Relaxed crystal structures

K2LiBO3 (C2), relaxed in PBE:
{"group": "C2", "cell": {"a": 8.811, "b": 6.171, "c": 7.439, "beta": 102.18}, "sites": [["K", "2a", 0, 0, 0], ["K", "2b", 0, 0.1736, 0.5], ["K", "4c", 0.1734, 0.6751, 0.6751], ["Li", "4c", 0.1355, 0.4118, 0.9682], ["B", "4c", 0.1487, 0.6441, 0.2151], ["O", "4c", 0.0669, 0.4461, 0.2111], ["O", "4c", 0.1328, 0.8109, 0.3338], ["O", "4c", 0.2417, 0.6692, 0.084]]}

Li3BN2 (P42/mnm), relaxed in PBE:
{"group": "P4_2/mnm", "cell": {"a": 4.651, "c": 5.245}, "sites": [["B", "2a", 0, 0, 0], ["N", "4f", 0.2049, 0.2049, 0], ["Li", "2b", 0, 0, 0.5], ["Li", "4d", 0, 0.5, 0.25]]}

LiB6C (Amm2), relaxed in PBE:
{"group": "Amm2", "cell": {"a": 4.702, "b": 9.005, "c": 5.648}, "sites": [["Li", "4e", 0.5, 0.2063, 0.31], ["B", "4d", 0, 0.1694, 0.152], ["B", "4d", 0, 0.169, 0.8274], ["B", "4c", 0.183, 0, 0.2465], ["B", "4c", 0.1834, 0, 0.7325], ["B", "8f", 0.3064, 0.0978, -0.0112], ["C", "4c", 0.3536, 0, 0.4908]]}

KLi2BP2 (I4/mmm), relaxed in PBE:
{"group": "I4/mmm", "cell": {"a": 4.547, "c": 11.994}, "sites": [["B", "2a", 0, 0, 0], ["K", "2b", 0, 0, 0.5], ["Li", "4d", 0, 0.5, 0.25], ["P", "4e", 0, 0, 0.1479]]}

Na2LiBN2 (P42/mnm), relaxed in PBE:
{"group": "P4_2/mnm", "cell": {"a": 4.773, "c": 6.898}, "sites": [["B", "2a", 0, 0, 0], ["N", "4f", 0.2017, 0.2017, 0], ["Li", "2b", 0, 0, 0.5], ["Na", "4d", 0, 0.5, 0.25]]}

Na3BN2 (P42/mnm), relaxed in PBE:
{"group": "P4_2/mnm", "cell": {"a": 5.27, "c": 6.157}, "sites": [["B", "2a", 0, 0, 0], ["N", "4f", 0.1823, 0.1823, 0], ["Na", "2b", 0, 0, 0.5], ["Na", "4d", 0, 0.5, 0.25]]}

NaLi2BN2 (P42/mnm), relaxed in PBE:
{"group": "P4_2/mnm", "cell": {"a": 5.021, "c": 5.235}, "sites": [["B", "2a", 0, 0, 0], ["N", "4f", 0.1893, 0.1893, 0], ["Na", "2b", 0, 0, 0.5], ["Li", "4d", 0, 0.5, 0.25]]}

LiMg2BC2 (P42/mnm), relaxed in PBE:
{"group": "P4_2/mnm", "cell": {"a": 4.944, "c": 5.816}, "sites": [["B", "2a", 0, 0, 0], ["C", "4f", 0.2082, 0.2082, 0], ["Li", "2b", 0, 0, 0.5], ["Mg", "4d", 0, 0.5, 0.25]]}

LiMgBN2 (I-4m2), relaxed in PBE:
{"group": "I-4m2", "cell": {"a": 3.808, "c": 8.892}, "sites": [["B", "2a", 0, 0, 0], ["N", "4e", 0, 0, 0.1512], ["Li", "2c", 0, 0.5, 0.25], ["Mg", "2d", 0, 0.5, 0.75]]}

KLi2BN2 (I4/mmm), relaxed in PBE:
{"group": "I4/mmm", "cell": {"a": 3.943, "c": 9.219}, "sites": [["B", "2a", 0, 0, 0], ["K", "2b", 0, 0, 0.5], ["Li", "4d", 0, 0.5, 0.25], ["N", "4e", 0, 0, 0.1464]]}
